Relaxed point defects in LaTeI (Pnma)

Each is one defect in a periodic cell, named by the atoms that it adds and removes. Nearby atoms may have rearranged, and its site needn't be the most stable one. Unless it was free, the lattice is the bulk crystal's, which may come from another functional.

Sb in place of one Te atom (I16La16SbTe15, charge +1), relaxed in r2SCAN+rVV10:
48
Lattice="0 9.7205 8.2179 0 9.7205 -8.2179 -11.5951 0 8.2179" pbc="T T T"
I -1.216 8.429 -5.029
La -3.872 8.444 -3.04
Te -1.335 8.435 -0.99
I -4.563 10.913 -0.97
Te -1.358 13.343 -1.024
I -4.29 5.809 -0.949
Te -0.906 3.257 -0.71
Sb -10.62 11.253 0.741
I -7.379 8.821 0.962
La -1.924 10.9 0.97
I -6.927 13.34 1.031
La -1.951 15.748 0.972
La -2.17 0.961 1.116
La -1.771 6.009 1.12
La -7.736 6.147 3.037
Te -4.433 6.106 3
Te -4.494 10.869 3.03
Te -4.444 15.801 3.08
La -7.703 15.852 3.123
Te -4.514 1.143 3.195
I -1.291 3.53 3.193
I -1.203 8.536 3.165
I -1.222 13.349 3.153
La -7.738 11.075 3.255
Te -7.055 3.713 5.002
La -3.887 13.289 4.952
I -10.408 15.753 5.027
La -3.85 3.659 5.094
I -10.351 6.074 5.066
Te -7.164 8.536 5.121
La -3.913 8.466 5.078
I -10.395 10.959 5.069
Te -7.109 13.469 5.198
Te -7.169 18.207 5.199
La -9.853 18.31 7.063
La -9.332 3.811 7.153
I -4.609 6.04 7.235
Te -1.476 8.441 7.157
La -9.651 8.539 7.228
I -4.585 11.01 7.201
La -9.684 13.402 7.248
I -6.989 8.543 9.167
Te -10.244 10.944 9.232
I -7.041 13.39 9.182
Te -10.27 15.866 9.196
Te -10.139 6.112 9.25
La -7.737 10.924 11.321
I -10.31 11.078 13.207

Sb in place of one Te atom (I16La16SbTe15, charge +3), relaxed in r2SCAN+rVV10:
48
Lattice="0 9.7205 8.2179 0 9.7205 -8.2179 -11.5951 0 8.2179" pbc="T T T"
I -1.303 8.675 -5.07
La -3.822 8.415 -2.98
Te -1.289 8.433 -0.994
Te -1.296 13.441 -0.993
Te -1.201 3.334 -0.885
I -4.362 5.873 -0.907
I -4.526 10.933 -0.906
La -1.86 10.939 0.931
I -7.29 8.803 0.99
I -7.267 13.07 0.995
La -1.801 6.063 1.112
La -1.8 15.815 1.114
La -2.717 1.215 1.217
La -7.685 6.102 3.021
Te -4.398 6.089 3.045
Te -4.387 10.946 3.008
La -7.677 15.761 3.039
Te -4.393 15.783 3.06
I -1.315 3.486 3.156
I -1.13 8.53 3.152
I -1.142 13.341 3.151
La -7.524 10.941 3.448
Te -4.66 1.216 3.494
I -10.388 6.164 4.98
La -3.814 8.53 4.967
I -10.321 10.93 5.019
La -3.821 13.341 4.994
I -10.397 15.692 4.987
Te -7.085 3.752 5.105
Te -7.087 18.122 5.112
La -3.833 3.74 5.239
Te -7.058 8.36 5.178
Te -7.057 13.501 5.198
La -9.549 3.795 6.974
La -9.562 18.066 6.962
I -4.772 10.917 7.062
La -9.614 8.504 7.231
La -9.617 13.344 7.233
I -4.333 6.31 7.295
Te -1.188 8.853 7.314
Sb -11.341 1.232 8.644
Te -10.167 6.016 9.187
I -6.988 8.526 9.214
Te -10.213 10.923 9.217
I -6.984 13.33 9.208
Te -10.176 15.842 9.175
La -7.773 10.933 11.338
I -10.295 10.94 13.226

Sb in place of one Te atom (I16La16SbTe15, charge +2, atomic moments summing to 0.5 μB), relaxed in r2SCAN+rVV10:
48
Lattice="0 9.7205 8.2179 0 9.7205 -8.2179 -11.5951 0 8.2179" pbc="T T T"
I -1.248 8.534 -5.094
La -3.859 8.44 -3.041
Te -1.32 13.363 -1.051
Te -1.314 8.454 -1.018
I -4.346 5.877 -0.933
I -4.57 10.915 -0.95
Te -1.091 3.38 -0.843
La -1.899 10.921 0.942
I -7.438 8.881 0.982
I -7.087 13.222 1.035
La -1.92 15.761 0.978
La -2.382 1.022 1.081
La -1.807 6.077 1.105
La -7.705 6.134 3.009
Te -4.409 6.087 3.021
I -1.298 3.488 3.118
Te -4.394 10.877 3.058
I -1.183 13.356 3.137
La -7.686 15.813 3.092
Te -4.424 15.779 3.07
I -1.156 8.538 3.16
Te -4.586 1.164 3.255
La -7.53 10.998 3.426
Te -7.065 3.734 5.025
I -10.375 6.183 4.988
I -10.332 10.949 5.007
La -3.82 13.32 4.997
I -10.41 15.69 5.002
La -3.843 3.658 5.131
La -3.841 8.439 5.089
Te -7.096 8.414 5.176
Te -7.059 13.51 5.224
Te -7.166 18.165 5.189
La -9.793 18.132 7.01
La -9.411 3.933 7.055
I -4.695 10.968 7.144
Te -1.405 8.523 7.188
La -9.634 8.551 7.229
La -9.643 13.359 7.244
I -4.584 6.046 7.282
Sb -10.9 1.704 8.833
Te -10.164 6.119 9.239
I -7 8.545 9.206
Te -10.242 10.939 9.247
I -7.025 13.351 9.209
Te -10.244 15.826 9.183
La -7.773 10.922 11.361
I -10.321 11.036 13.313
